Relaxed structures: Fe(110) on CaF2(110) (fluorite structure)

The metal film is strained to fit the substrate, and the learned potential PET-MAD placed it. DFT then relaxed the substrate's upper half and the film's two nearest planes, with the rest of the film rigid.

The substrate's slab alone (20 Ca and 40 F atoms), relaxed in r2SCAN+rVV10:
60
Lattice="7.6596 5.4162 0 -7.6596 5.4162 0 0 0 26.87" pbc="T T F"
F -5.745 4.127 5.501
F -1.915 4.127 5.501
F 1.915 4.127 5.501
F 5.745 4.127 5.501
F -5.745 6.711 5.5
F -1.915 6.711 5.5
F 1.915 6.711 5.5
F 5.745 6.711 5.5
Ca 0 0.003 5.657
Ca -3.83 5.419 5.657
Ca 0 5.419 5.657
Ca 3.83 5.419 5.657
F 0 1.362 7.443
Ca -1.915 2.71 7.361
Ca 1.915 2.71 7.361
F -3.83 4.058 7.443
F 0 4.058 7.443
F 3.83 4.058 7.443
F -3.83 6.778 7.443
F 0 6.778 7.443
F 3.83 6.778 7.443
Ca -1.915 8.126 7.361
Ca 1.915 8.126 7.361
F 0 9.475 7.443
Ca 0 0 9.341
F -1.915 1.354 9.341
F 1.915 1.354 9.341
F -5.745 4.062 9.341
F -1.915 4.062 9.341
F 1.915 4.062 9.341
F 5.745 4.062 9.341
Ca -3.83 5.416 9.341
Ca 0 5.416 9.341
Ca 3.83 5.416 9.341
F -1.915 6.77 9.341
F 1.915 6.77 9.341
F 0 1.36 11.239
F -3.83 4.056 11.239
F 0 4.056 11.239
F 3.829 4.056 11.239
F -3.83 6.776 11.239
F 0 6.776 11.239
F 3.83 6.776 11.239
F 0 9.473 11.239
Ca -1.915 2.708 11.322
Ca 1.915 2.708 11.322
Ca -1.915 8.125 11.322
Ca 1.915 8.125 11.322
Ca 0 0.001 13.025
Ca -3.83 5.417 13.025
Ca 0 5.417 13.025
Ca 3.83 5.417 13.025
F -5.745 4.126 13.18
F -1.915 4.126 13.18
F 1.915 4.126 13.18
F 5.744 4.126 13.18
F -5.745 6.71 13.18
F -1.915 6.71 13.18
F 1.915 6.71 13.18
F 5.745 6.71 13.18

The strained film alone (56 Fe atoms), relaxed in r2SCAN+rVV10:
56
Lattice="7.6596 5.4162 0 -7.6596 5.4162 0 0 0 26.87" pbc="T T F"
Fe -0.4 1.269 15.41
Fe 3.976 2.817 15.41
Fe 1.241 3.204 15.41
Fe -1.495 3.59 15.41
Fe -4.23 3.977 15.41
Fe 5.618 4.751 15.41
Fe 2.882 5.138 15.41
Fe 0.147 5.525 15.41
Fe -2.589 5.912 15.41
Fe -5.325 6.299 15.41
Fe 4.523 7.072 15.41
Fe 1.788 7.459 15.41
Fe -0.948 7.846 15.41
Fe 0.694 9.78 15.41
Fe 0.966 1.068 17.407
Fe -1.77 1.455 17.407
Fe 2.607 3.002 17.407
Fe -0.128 3.389 17.407
Fe -2.864 3.776 17.407
Fe -5.599 4.163 17.407
Fe 4.249 4.937 17.407
Fe 1.513 5.323 17.407
Fe -1.222 5.71 17.407
Fe -3.958 6.097 17.407
Fe 3.155 7.258 17.407
Fe 0.419 7.645 17.407
Fe -2.317 8.032 17.407
Fe -0.675 9.966 17.407
Fe -0.407 1.228 19.438
Fe 1.234 3.162 19.438
Fe -1.501 3.549 19.438
Fe -4.237 3.936 19.438
Fe 5.611 4.71 19.438
Fe 2.876 5.097 19.438
Fe 0.14 5.484 19.438
Fe -2.595 5.871 19.438
Fe -5.331 6.257 19.438
Fe 4.517 7.031 19.438
Fe 1.781 7.418 19.438
Fe -0.954 7.805 19.438
Fe -3.69 8.192 19.438
Fe 0.687 9.739 19.438
Fe 0.961 1.035 21.457
Fe -1.775 1.422 21.457
Fe 2.602 2.969 21.457
Fe -0.134 3.356 21.457
Fe -2.869 3.743 21.457
Fe -5.605 4.13 21.457
Fe 4.243 4.903 21.457
Fe 1.508 5.29 21.457
Fe -1.228 5.677 21.457
Fe -3.963 6.064 21.457
Fe 3.149 7.224 21.457
Fe 0.414 7.611 21.457
Fe -2.322 7.998 21.457
Fe -0.681 9.933 21.457
